Relaxed structures from a DFT study of SiH4 adsorbed on Si-terminated C54-TiSi2(111) precovered with 4.4 CH3CH(CH3)O per nm²

They can include metastable forms and reference structures, such as a clean host or a free molecule. Learned potentials proposed many of the starting structures, and made any amorphous part.

A slab (C18H46O6Si49Ti24), relaxed in rev-vdW-DF2 with the first 30 atoms held:
143
Lattice="11.8869 0 0 -3.2621 11.4608 0 0 0 27.5" pbc="T T F"
Si 0.07 2.651 6
Si 6.014 2.651 6
Si 2.945 6.471 6
Si 8.889 6.471 6
Si -0.123 10.292 6
Si 5.82 10.292 6
Si 3.042 1.896 6.934
Si 8.986 1.896 6.934
Si -0.026 5.716 6.934
Si 5.917 5.716 6.934
Si 2.849 9.536 6.934
Si 8.792 9.536 6.934
Ti 5.072 0.384 7.256
Ti 11.016 0.384 7.256
Ti 2.004 4.204 7.256
Ti 7.947 4.204 7.256
Ti -1.065 8.024 7.256
Ti 4.879 8.024 7.256
Ti -0.968 3.448 8.19
Ti 4.975 3.448 8.19
Ti 1.907 7.269 8.19
Ti 7.85 7.269 8.19
Ti -1.162 11.089 8.19
Ti 4.782 11.089 8.19
Si 1.062 1.936 8.512
Si 7.005 1.936 8.512
Si 3.937 5.757 8.512
Si 9.88 5.757 8.512
Si 0.868 9.577 8.512
Si 6.812 9.577 8.512
Si 3.985 1.191 9.438
Si 9.928 1.191 9.438
Si 0.912 5.019 9.448
Si 6.856 5.019 9.448
Si -2.125 8.854 9.442
Si 3.819 8.853 9.442
Si 2.919 3.447 9.718
Si 8.863 3.447 9.718
Si -0.147 7.276 9.692
Si 5.796 7.276 9.693
Si 2.719 11.088 9.733
Si 8.663 11.088 9.735
Si 2.804 6.476 10.527
Si 8.747 6.476 10.527
Si -0.055 2.725 10.555
Si 5.889 2.725 10.555
Si -0.2 10.345 10.7
Si 5.744 10.345 10.7
Ti 1.966 1.196 11.062
Ti 7.91 1.196 11.061
Ti -1.112 5 11.082
Ti 4.831 5 11.082
Ti 1.812 8.777 11.077
Ti 7.755 8.778 11.079
Ti 1.917 4.22 11.94
Ti 7.86 4.22 11.939
Ti -1.149 8.059 11.864
Ti 4.794 8.059 11.864
Ti 4.945 0.329 11.985
Ti 10.887 0.329 11.988
Si 3.965 2.721 12.174
Si 9.908 2.721 12.175
Si 0.786 6.506 12.182
Si 6.729 6.506 12.182
Si -2.186 10.331 12.176
Si 3.758 10.331 12.173
Si 0.383 2.293 12.874
Si 6.328 2.292 12.873
Si 3.13 6.468 12.877
Si 9.073 6.467 12.877
Si 0.018 9.45 13.568
Si 5.961 9.454 13.568
O 0.778 10.98 13.791
O 6.711 10.988 13.795
O 1.177 3.452 13.892
O 7.118 3.453 13.89
H 4.402 1.304 14.666
H 10.334 1.309 14.676
H 0.434 5.201 14.687
H 6.375 5.202 14.684
H 1.98 0.857 14.87
H 7.919 0.87 14.913
C 4.067 0.324 15.035
C 10.006 0.326 15.044
H -0.642 7.039 15.017
H 5.303 7.038 15.019
C 0.789 4.226 15.068
C 6.729 4.226 15.065
H 4.726 3.412 15.184
H 10.673 3.411 15.191
O 0.05 8.989 15.173
O 5.997 8.988 15.171
H 2.82 4.928 15.325
H 8.759 4.931 15.324
H 3.328 8.523 15.294
H 9.266 8.517 15.29
H -3.152 11.076 15.457
H 2.791 11.075 15.466
C 2.685 0.489 15.631
C 8.63 0.483 15.657
C -0.327 3.537 15.828
C 5.611 3.538 15.824
C -0.604 7.855 15.766
C 5.343 7.856 15.766
C 2.042 4.409 15.905
C 7.982 4.409 15.903
C 1.842 11.233 15.995
C 7.79 11.235 15.993
H -0.951 11.008 16.052
H 4.997 10.997 16.065
H 0.003 2.553 16.194
H 5.94 2.554 16.192
H 2.431 3.43 16.219
H 8.372 3.429 16.213
C -2.026 8.214 16.165
C 3.922 8.216 16.168
H 2.737 1.237 16.438
H 1.515 10.282 16.43
H 7.467 10.285 16.433
H 8.695 1.211 16.482
H 7.205 7.197 16.649
H 3.435 7.34 16.622
H 9.375 7.338 16.622
H -0.616 4.149 16.697
H 5.32 4.151 16.692
H 1.257 7.198 16.651
H 5.275 0.496 16.808
H 11.23 0.499 16.803
H 1.819 5.001 16.805
H 7.758 4.998 16.804
H -2.029 9.032 16.903
H 3.921 9.032 16.908
C 0.231 7.428 16.962
C 6.18 7.43 16.962
H -0.206 6.538 17.441
H 5.742 6.543 17.444
H 0.268 8.238 17.709
H 6.221 8.242 17.706
H -2.237 11.072 18.736
H 0.149 10.638 18.942
H 2.574 1.458 19.069
Si 2.286 0.035 19.407
H -1.129 11.362 20.883

A slab (C18H46O6Si49Ti24), relaxed in rev-vdW-DF2 with the first 30 atoms held:
143
Lattice="11.8869 0 0 -3.2621 11.4608 0 0 0 27.5" pbc="T T F"
Si 0.07 2.651 6
Si 6.014 2.651 6
Si 2.945 6.471 6
Si 8.889 6.471 6
Si -0.123 10.292 6
Si 5.82 10.292 6
Si 3.042 1.896 6.934
Si 8.986 1.896 6.934
Si -0.026 5.716 6.934
Si 5.917 5.716 6.934
Si 2.849 9.536 6.934
Si 8.792 9.536 6.934
Ti 5.072 0.384 7.256
Ti 11.016 0.384 7.256
Ti 2.004 4.204 7.256
Ti 7.947 4.204 7.256
Ti -1.065 8.024 7.256
Ti 4.879 8.024 7.256
Ti -0.968 3.448 8.19
Ti 4.975 3.448 8.19
Ti 1.907 7.269 8.19
Ti 7.85 7.269 8.19
Ti -1.162 11.089 8.19
Ti 4.782 11.089 8.19
Si 1.062 1.936 8.512
Si 7.005 1.936 8.512
Si 3.937 5.757 8.512
Si 9.88 5.757 8.512
Si 0.868 9.577 8.512
Si 6.812 9.577 8.512
Si 3.993 1.201 9.447
Si 9.922 1.181 9.449
Si 0.915 5.025 9.445
Si -2.12 8.858 9.447
Si 3.825 8.853 9.447
Si 6.853 5.016 9.453
Si 8.874 3.44 9.706
Si 2.919 3.452 9.714
Si -0.147 7.275 9.698
Si 5.8 7.273 9.706
Si 2.733 11.086 9.745
Si 8.659 11.086 9.737
Si 5.874 2.701 10.541
Si 2.821 6.469 10.536
Si 8.749 6.495 10.521
Si -0.065 2.722 10.555
Si -0.188 10.357 10.692
Si 5.73 10.36 10.705
Ti 1.953 1.198 11.058
Ti 7.901 1.22 11.114
Ti -1.101 5.005 11.077
Ti 4.861 4.98 11.128
Ti 1.819 8.775 11.082
Ti 7.755 8.79 11.082
Ti 1.907 4.219 11.94
Ti 7.844 4.23 11.864
Ti -1.149 8.068 11.867
Ti 4.792 8.075 11.874
Ti 10.884 0.331 11.998
Ti 4.965 0.371 11.973
Si 3.96 2.699 12.176
Si 9.88 2.746 12.211
Si 0.782 6.508 12.185
Si 6.717 6.509 12.217
Si -2.173 10.338 12.179
Si 3.774 10.366 12.216
Si 0.354 2.315 12.88
Si 9.057 6.444 12.872
Si 3.118 6.48 12.889
Si 6.267 2.511 13.035
Si 6.067 9.438 13.54
Si 0.118 9.463 13.518
O 0.808 11.02 13.765
O 6.739 11.005 13.8
O 1.222 3.447 13.867
H 4.483 1.298 14.735
O 6.38 2.535 14.726
H 10.343 1.297 14.756
H 8.523 4.154 14.798
H 0.696 5.216 14.771
H 5.594 6.926 14.936
H -0.455 6.996 14.939
H 2.088 0.887 15.046
C 4.166 0.297 15.056
C 10.093 0.278 15.09
C 0.966 4.196 15.096
H 6.067 4.557 15.082
O 0.253 8.942 15.094
O 6.238 8.895 15.105
H 7.985 0.775 15.184
H 10.787 3.569 15.267
H 3.079 4.644 15.256
H 2.882 10.952 15.317
H -3.018 11.065 15.292
H 3.607 8.366 15.414
H -2.391 8.46 15.442
C 6.548 3.686 15.572
C 2.812 0.409 15.723
C 5.664 7.722 15.706
C -0.341 7.788 15.707
C 8.764 0.322 15.812
C 8.03 3.974 15.767
C -0.182 3.584 15.872
C 2.272 4.215 15.87
C 1.994 11.164 15.928
C 7.974 11.184 15.918
H -0.831 10.892 16.038
H 2.553 3.19 16.149
H 5.188 10.785 16.14
H 0.062 2.557 16.186
C 4.268 8.029 16.227
C -1.718 8.134 16.249
H 8.521 3.117 16.251
H 8.178 4.868 16.393
H 7.59 7.034 16.404
H 1.59 7.083 16.377
H 1.667 10.239 16.416
H 7.715 10.212 16.353
H 2.914 1.038 16.622
H 5.544 0.441 16.691
H 11.474 0.426 16.733
H 8.879 0.952 16.71
H 4.79 3.147 16.725
H 3.833 7.12 16.671
H 9.728 7.247 16.729
H -0.379 4.181 16.774
H 2.169 4.813 16.787
C 0.607 7.324 16.8
C 6.604 7.284 16.815
C 5.848 3.391 16.892
H 4.304 8.809 17.005
H -1.651 8.933 17.006
H 0.206 6.434 17.308
H 6.202 6.403 17.336
H 6.33 2.536 17.392
H 5.904 4.256 17.569
H 0.738 8.119 17.551
H 6.727 8.094 17.552
H 9.927 5.343 18.541
H 9.696 2.933 18.783
Si 9.367 4.253 19.392
H 7.889 4.409 19.484
H 9.966 4.335 20.753

A slab (C18H46O6Si49Ti24), relaxed in rev-vdW-DF2 with the first 30 atoms held:
143
Lattice="11.8869 0 0 -3.2621 11.4608 0 0 0 27.5" pbc="T T F"
Si 0.07 2.651 6
Si 6.014 2.651 6
Si 2.945 6.471 6
Si 8.889 6.471 6
Si -0.123 10.292 6
Si 5.82 10.292 6
Si 3.042 1.896 6.934
Si 8.986 1.896 6.934
Si -0.026 5.716 6.934
Si 5.917 5.716 6.934
Si 2.849 9.536 6.934
Si 8.792 9.536 6.934
Ti 5.072 0.384 7.256
Ti 11.016 0.384 7.256
Ti 2.004 4.204 7.256
Ti 7.947 4.204 7.256
Ti -1.065 8.024 7.256
Ti 4.879 8.024 7.256
Ti -0.968 3.448 8.19
Ti 4.975 3.448 8.19
Ti 1.907 7.269 8.19
Ti 7.85 7.269 8.19
Ti -1.162 11.089 8.19
Ti 4.782 11.089 8.19
Si 1.062 1.936 8.512
Si 7.005 1.936 8.512
Si 3.937 5.757 8.512
Si 9.88 5.757 8.512
Si 0.868 9.577 8.512
Si 6.812 9.577 8.512
Si 3.979 1.185 9.444
Si 9.944 1.199 9.446
Si 6.859 5.014 9.444
Si -2.125 8.859 9.437
Si 3.832 8.859 9.439
Si 0.901 5.023 9.451
Si 2.908 3.446 9.708
Si 8.872 3.438 9.732
Si -0.147 7.279 9.678
Si 5.8 7.269 9.692
Si 2.719 11.089 9.738
Si 8.67 11.093 9.742
Si 2.816 6.469 10.504
Si 8.736 6.474 10.508
Si -0.057 2.715 10.613
Si 5.93 2.737 10.567
Si -0.192 10.343 10.714
Si 5.771 10.351 10.705
Ti 1.817 8.761 11.045
Ti 1.955 1.195 11.088
Ti 7.914 1.181 11.057
Ti -1.138 4.992 11.066
Ti 4.858 5.003 11.073
Ti 7.758 8.766 11.059
Ti -1.166 8.06 11.841
Ti 4.803 8.059 11.851
Ti 4.954 0.294 12.008
Ti 10.914 0.357 11.992
Ti 1.945 4.207 11.96
Ti 7.864 4.205 11.958
Si 3.925 2.651 12.124
Si 3.783 10.317 12.15
Si 9.931 2.694 12.231
Si 0.742 6.507 12.16
Si 6.72 6.504 12.212
Si -2.167 10.344 12.173
Si 3.043 6.545 12.846
Si 9.053 6.487 12.846
Si 6.329 2.269 12.884
Si 0.542 2.259 13.185
H 0.592 3.877 13.215
Si 0.104 9.278 13.563
Si 6.059 9.341 13.559
O 0.858 10.802 13.81
O 6.802 10.879 13.786
O 7.013 3.511 13.882
Si 3.466 4.24 14.288
H 4.866 4.783 14.294
H 4.67 0.999 14.83
H 10.513 1.117 14.787
O 0.722 2.129 14.862
H -0.414 6.726 14.883
H 3.612 2.919 15.015
C 10.235 0.102 15.097
H 8.479 2.735 15.113
H 10.461 3.692 15.106
H 8.77 5.202 15.084
O 0.293 8.671 15.097
O 6.211 8.83 15.13
C 1.106 11.444 15.13
H 8.118 0.492 15.195
C 7.59 3.379 15.221
H 5.739 6.812 15.154
H 3.1 10.609 15.159
H -2.883 10.845 15.224
H 0.999 4.129 15.334
H 3.599 8.1 15.29
H 2.314 0.617 15.411
H 2.82 5.07 15.38
H -2.33 8.192 15.492
C 7.981 4.755 15.704
H 7.102 5.408 15.673
C -0.284 7.488 15.679
H 6.267 1.763 15.8
C 0.568 3.222 15.794
C 5.669 7.693 15.822
C 2.248 10.745 15.84
C 8.93 0.175 15.864
C 8.126 10.958 15.874
C 3.107 0.095 15.959
C -0.904 3.491 16.054
C 6.585 2.746 16.164
C 4.212 7.918 16.184
H 1.933 9.764 16.209
H 5.697 3.385 16.27
H 1.639 6.672 16.258
C -1.644 7.825 16.27
H 7.858 9.983 16.296
H -0.508 10.572 16.292
H 5.401 10.679 16.323
H 10.505 2.636 16.556
H 11.669 0.183 16.688
H 9.029 0.927 16.664
H -1.019 4.373 16.702
H 8.344 4.697 16.741
H 9.801 6.925 16.726
C 0.693 6.976 16.724
H 3.82 7.023 16.69
H 2.579 11.353 16.697
H 7.573 7.384 16.829
H 3.342 0.694 16.853
H 2.393 2.794 16.89
H 4.111 8.775 16.868
C 1.32 2.914 17.078
C 6.51 7.495 17.076
H -1.547 8.595 17.052
H 7.046 2.606 17.154
H 0.272 6.106 17.25
H 0.935 1.993 17.543
H 0.899 7.76 17.47
H 6.18 6.6 17.624
H 6.397 8.367 17.74
H 1.186 3.742 17.791

A slab (C18H46O6Si49Ti24), relaxed in rev-vdW-DF2 with the first 30 atoms held:
143
Lattice="11.8869 0 0 -3.2621 11.4608 0 0 0 27.5" pbc="T T F"
Si 0.07 2.651 6
Si 6.014 2.651 6
Si 2.945 6.471 6
Si 8.889 6.471 6
Si -0.123 10.292 6
Si 5.82 10.292 6
Si 3.042 1.896 6.934
Si 8.986 1.896 6.934
Si -0.026 5.716 6.934
Si 5.917 5.716 6.934
Si 2.849 9.536 6.934
Si 8.792 9.536 6.934
Ti 5.072 0.384 7.256
Ti 11.016 0.384 7.256
Ti 2.004 4.204 7.256
Ti 7.947 4.204 7.256
Ti -1.065 8.024 7.256
Ti 4.879 8.024 7.256
Ti -0.968 3.448 8.19
Ti 4.975 3.448 8.19
Ti 1.907 7.269 8.19
Ti 7.85 7.269 8.19
Ti -1.162 11.089 8.19
Ti 4.782 11.089 8.19
Si 1.062 1.936 8.512
Si 7.005 1.936 8.512
Si 3.937 5.757 8.512
Si 9.88 5.757 8.512
Si 0.868 9.577 8.512
Si 6.812 9.577 8.512
Si 3.993 1.201 9.447
Si 9.922 1.181 9.449
Si 0.915 5.025 9.445
Si -2.119 8.858 9.447
Si 3.826 8.853 9.447
Si 6.853 5.016 9.453
Si 8.874 3.44 9.706
Si 2.919 3.453 9.716
Si -0.147 7.275 9.697
Si 5.8 7.273 9.706
Si 2.733 11.085 9.744
Si 8.658 11.086 9.736
Si 5.874 2.701 10.543
Si 2.821 6.469 10.536
Si 8.749 6.495 10.521
Si -0.066 2.722 10.556
Si -0.188 10.357 10.692
Si 5.73 10.36 10.706
Ti 1.953 1.198 11.058
Ti 7.901 1.219 11.114
Ti -1.102 5.004 11.077
Ti 4.861 4.98 11.128
Ti 1.819 8.774 11.08
Ti 7.755 8.789 11.079
Ti 1.907 4.218 11.942
Ti 7.844 4.23 11.863
Ti -1.15 8.067 11.866
Ti 4.792 8.075 11.874
Ti 10.883 0.331 11.996
Ti 4.966 0.371 11.97
Si 3.962 2.701 12.179
Si 9.88 2.745 12.213
Si 0.783 6.509 12.185
Si 6.717 6.51 12.218
Si -2.174 10.337 12.176
Si 3.772 10.366 12.215
Si 0.355 2.312 12.879
Si 9.057 6.443 12.871
Si 3.118 6.48 12.891
Si 6.271 2.512 13.039
Si 6.056 9.435 13.547
Si 0.111 9.46 13.52
O 0.8 11.018 13.758
O 6.743 10.996 13.8
O 1.214 3.446 13.871
H 4.496 1.293 14.723
O 6.397 2.533 14.729
H 10.388 1.278 14.755
H 8.524 4.18 14.847
H 0.687 5.212 14.778
H -0.456 6.998 14.927
C 4.188 0.29 15.046
H 5.575 6.928 14.958
C 10.124 0.264 15.091
H 2.11 0.875 15.085
C 0.951 4.19 15.101
H 6.061 4.55 15.092
O 0.246 8.944 15.098
O 6.217 8.898 15.114
H 8.026 0.797 15.209
H 10.77 3.566 15.249
H 2.915 10.956 15.243
H 3.065 4.63 15.277
H -2.995 11.016 15.265
H -2.396 8.446 15.448
H 3.583 8.366 15.414
C 6.543 3.68 15.585
C 2.851 0.402 15.748
C 5.641 7.73 15.721
C -0.343 7.782 15.702
C 8.804 0.331 15.828
C 8.019 3.98 15.806
C -0.206 3.578 15.864
C 2.251 4.202 15.884
C 2.042 11.153 15.881
C 8.008 11.151 15.904
H -0.784 10.887 16.079
H 0.035 2.55 16.178
H 2.526 3.174 16.162
C 4.243 8.041 16.233
H 5.215 10.8 16.162
H 8.511 3.121 16.286
C -1.72 8.119 16.251
H 7.738 10.185 16.344
H 1.589 7.066 16.358
H 7.565 7.057 16.438
H 1.734 10.216 16.36
H 8.148 4.862 16.451
H 5.611 0.421 16.645
H 2.975 1.039 16.639
H 11.533 0.39 16.714
H 8.941 0.961 16.723
H 4.774 3.117 16.712
H 3.807 7.139 16.689
H 9.732 7.226 16.726
H -0.412 4.171 16.768
H 2.145 4.796 16.803
C 0.609 7.31 16.788
C 6.575 7.302 16.84
C 5.827 3.371 16.893
H 4.274 8.832 17
H -1.654 8.914 17.012
H 0.208 6.418 17.293
H 6.311 2.52 17.397
H 6.174 6.42 17.36
H 0.747 8.1 17.542
H 5.863 4.235 17.574
H 6.686 8.116 17.574
H 0.043 10.348 18.854
H 4.67 0.873 19.193
H 2.442 10.128 19.198
Si 1.226 10.903 19.57
H 1.004 10.806 21.041

A slab (C18H46O6Si49Ti24), relaxed in rev-vdW-DF2 with the first 30 atoms held:
143
Lattice="11.8869 0 0 -3.2621 11.4608 0 0 0 27.5" pbc="T T F"
Si 0.07 2.651 6
Si 6.014 2.651 6
Si 2.945 6.471 6
Si 8.889 6.471 6
Si -0.123 10.292 6
Si 5.82 10.292 6
Si 3.042 1.896 6.934
Si 8.986 1.896 6.934
Si -0.026 5.716 6.934
Si 5.917 5.716 6.934
Si 2.849 9.536 6.934
Si 8.792 9.536 6.934
Ti 5.072 0.384 7.256
Ti 11.016 0.384 7.256
Ti 2.004 4.204 7.256
Ti 7.947 4.204 7.256
Ti -1.065 8.024 7.256
Ti 4.879 8.024 7.256
Ti -0.968 3.448 8.19
Ti 4.975 3.448 8.19
Ti 1.907 7.269 8.19
Ti 7.85 7.269 8.19
Ti -1.162 11.089 8.19
Ti 4.782 11.089 8.19
Si 1.062 1.936 8.512
Si 7.005 1.936 8.512
Si 3.937 5.757 8.512
Si 9.88 5.757 8.512
Si 0.868 9.577 8.512
Si 6.812 9.577 8.512
Si 3.977 1.184 9.448
Si 9.938 1.197 9.446
Si 6.863 5.014 9.443
Si -2.119 8.861 9.438
Si 3.828 8.86 9.439
Si 0.898 5.023 9.45
Si 2.909 3.446 9.709
Si 8.871 3.44 9.731
Si -0.146 7.282 9.683
Si 5.799 7.269 9.688
Si 2.719 11.091 9.739
Si 8.669 11.093 9.74
Si 2.813 6.471 10.505
Si 8.744 6.478 10.51
Si -0.068 2.705 10.6
Si 5.923 2.731 10.56
Si 5.761 10.344 10.708
Si -0.193 10.354 10.713
Ti 1.813 8.766 11.05
Ti 1.952 1.206 11.101
Ti 7.909 1.184 11.069
Ti -1.133 4.99 11.075
Ti 4.864 5.004 11.065
Ti 7.762 8.768 11.051
Ti 4.791 8.05 11.845
Ti -1.154 8.069 11.851
Ti 4.957 0.316 12.004
Ti 10.898 0.346 11.981
Ti 1.935 4.195 11.963
Ti 7.868 4.218 11.954
Si 3.933 2.682 12.156
Si 9.915 2.683 12.232
Si 0.753 6.514 12.168
Si 6.721 6.514 12.213
Si 3.771 10.316 12.156
Si -2.168 10.354 12.176
Si 3.067 6.495 12.845
Si 9.056 6.5 12.849
Si 6.315 2.327 12.886
H 0.511 3.897 13.129
Si 0.49 2.283 13.19
Si 6.021 9.298 13.571
Si 0.047 9.358 13.581
O 6.798 10.82 13.768
O 0.842 10.864 13.806
O 7.026 3.549 13.899
Si 3.295 4.166 14.383
H 4.642 4.83 14.513
H 10.528 1.06 14.727
H -1.124 4.24 14.743
H 4.738 1.042 14.804
O 0.682 2.16 14.861
H -0.428 6.854 15.013
C 4.394 0.046 15.12
C 10.249 0.055 15.065
H 8.55 2.776 15.07
H 3.52 2.85 15.089
H 8.752 5.262 15.089
O 0.152 8.837 15.149
O 6.161 8.805 15.148
H 3.102 10.615 15.141
H 8.142 0.486 15.175
C 7.644 3.394 15.217
H 5.727 6.779 15.173
H -2.864 10.808 15.197
H 3.562 8.05 15.251
H 2.347 0.707 15.391
H 0.429 4.859 15.368
H 2.474 4.903 15.42
H 9.431 8.201 15.472
C -0.438 4.229 15.604
C 8.016 4.763 15.734
C 8.953 0.165 15.844
H 6.383 1.728 15.788
H 7.117 5.386 15.786
C -0.377 7.656 15.773
C 5.622 7.662 15.833
C 2.253 10.768 15.823
C 8.137 10.906 15.841
C 0.003 2.818 15.95
C 3.153 0.235 15.966
H 10.98 2.229 16.178
C 6.667 2.717 16.159
C 4.152 7.86 16.159
H 1.911 9.794 16.183
H 7.864 9.923 16.237
H 5.757 3.327 16.266
C -1.776 7.935 16.295
H 5.409 10.682 16.323
H -0.458 10.751 16.401
H -0.965 4.663 16.467
H 1.566 6.995 16.476
H 9.074 0.932 16.627
H 3.761 6.948 16.635
H 11.665 0.106 16.679
H 8.444 4.673 16.745
H 2.6 11.357 16.686
H 3.411 0.925 16.785
H 9.716 7.038 16.796
C 0.586 7.27 16.886
H 7.503 7.383 16.893
H 4.019 8.702 16.855
H 1.818 3.362 17.009
H -1.761 8.76 17.025
C 6.433 7.486 17.11
H 7.128 2.588 17.15
C 0.9 2.783 17.181
H 1.179 1.752 17.438
H 0.199 6.414 17.457
H 0.715 8.116 17.58
H 6.097 6.593 17.658
H 6.293 8.363 17.762
H 0.364 3.22 18.039

A slab (C18H46O6Si49Ti24), relaxed in rev-vdW-DF2 with the first 30 atoms held:
143
Lattice="11.8869 0 0 -3.2621 11.4608 0 0 0 27.5" pbc="T T F"
Si 0.07 2.651 6
Si 6.014 2.651 6
Si 2.945 6.471 6
Si 8.889 6.471 6
Si -0.123 10.292 6
Si 5.82 10.292 6
Si 3.042 1.896 6.934
Si 8.986 1.896 6.934
Si -0.026 5.716 6.934
Si 5.917 5.716 6.934
Si 2.848 9.536 6.934
Si 8.792 9.536 6.934
Ti 5.072 0.384 7.256
Ti 11.016 0.384 7.256
Ti 2.004 4.204 7.256
Ti 7.947 4.204 7.256
Ti -1.065 8.024 7.256
Ti 4.878 8.024 7.256
Ti -0.968 3.448 8.19
Ti 4.975 3.448 8.19
Ti 1.907 7.269 8.19
Ti 7.85 7.269 8.19
Ti -1.162 11.089 8.19
Ti 4.782 11.089 8.19
Si 1.062 1.936 8.512
Si 7.005 1.936 8.512
Si 3.937 5.757 8.512
Si 9.88 5.757 8.512
Si 0.868 9.577 8.512
Si 6.812 9.577 8.512
Si 3.994 1.202 9.447
Si 9.921 1.181 9.447
Si 0.915 5.025 9.443
Si -2.119 8.857 9.449
Si 3.825 8.852 9.448
Si 6.854 5.016 9.451
Si 8.873 3.441 9.706
Si 2.919 3.452 9.713
Si -0.146 7.274 9.701
Si 5.801 7.273 9.706
Si 2.735 11.084 9.745
Si 8.662 11.085 9.739
Si 5.878 2.7 10.546
Si 2.82 6.468 10.537
Si 8.752 6.497 10.525
Si -0.063 2.72 10.555
Si -0.185 10.358 10.688
Si 5.732 10.36 10.696
Ti 1.953 1.196 11.056
Ti 7.903 1.217 11.113
Ti -1.1 5.003 11.076
Ti 4.859 4.979 11.124
Ti 1.822 8.776 11.087
Ti 7.758 8.793 11.088
Ti 1.907 4.218 11.938
Ti 7.84 4.225 11.866
Ti -1.154 8.063 11.873
Ti 4.785 8.07 11.873
Ti 10.888 0.33 12.003
Ti 4.973 0.374 11.974
Si 3.958 2.697 12.168
Si 9.878 2.746 12.208
Si 0.78 6.505 12.185
Si 6.719 6.505 12.199
Si -2.162 10.335 12.184
Si 3.786 10.361 12.214
Si 0.344 2.323 12.883
Si 9.058 6.43 12.88
Si 3.115 6.476 12.893
Si 6.257 2.526 13.055
Si 6.167 9.428 13.482
Si 0.2 9.457 13.481
O 0.837 11.037 13.758
O 6.735 11.031 13.789
O 1.234 3.445 13.861
H 4.35 1.344 14.735
O 6.319 2.536 14.748
H 1.949 0.827 14.771
H 10.061 1.357 14.756
H 8.597 3.991 14.791
H 0.756 5.198 14.818
H 5.74 6.893 14.829
H -0.367 6.995 14.935
C 4.033 0.336 15.035
H 7.759 0.577 14.997
O 6.417 8.85 15.027
O 0.399 8.921 15.045
C 9.904 0.312 15.072
C 1.026 4.169 15.113
H 3.145 4.611 15.217
H 6.191 4.566 15.151
H 10.848 3.559 15.33
C 2.608 0.389 15.535
H 3.816 8.343 15.511
H -3.161 11.384 15.468
C 6.614 3.649 15.611
C 5.878 7.658 15.622
H -2.229 8.519 15.551
H 2.701 10.984 15.553
C 8.524 0.183 15.677
C -0.187 7.784 15.692
C 8.119 3.817 15.769
C 2.357 4.163 15.844
H -1.022 10.852 15.807
C -0.103 3.546 15.907
H 5.037 10.604 15.939
C 7.766 11.346 15.997
H 2.649 3.13 16.081
H 7.83 6.893 16.129
C 1.764 11.261 16.052
H 0.14 2.509 16.181
H 8.556 2.911 16.212
H 1.766 7.037 16.251
C 4.524 7.949 16.256
C -1.519 8.17 16.316
H 2.566 1.025 16.433
H 8.354 4.671 16.421
H 7.607 10.326 16.367
H 8.484 0.778 16.604
C 6.896 7.168 16.634
H 1.375 10.383 16.58
H 4.103 7.019 16.67
C 0.812 7.296 16.729
H 5.253 0.595 16.776
H 4.853 3.236 16.816
H -0.267 4.116 16.836
H 2.286 4.732 16.782
H -1.961 7.297 16.821
H 11.075 0.574 16.856
C 5.933 3.387 16.948
H 4.624 8.676 17.078
H -1.38 8.964 17.068
H 6.512 6.293 17.176
H 0.423 6.412 17.257
H 6.358 2.485 17.416
H 7.113 7.961 17.368
H 1.002 8.085 17.474
H 6.085 4.23 17.638
H 1.168 1.691 18.671
H -1.63 10.771 18.856
H 3.445 0.926 19.05
Si 2.009 0.664 19.351
H 1.786 0.74 20.822
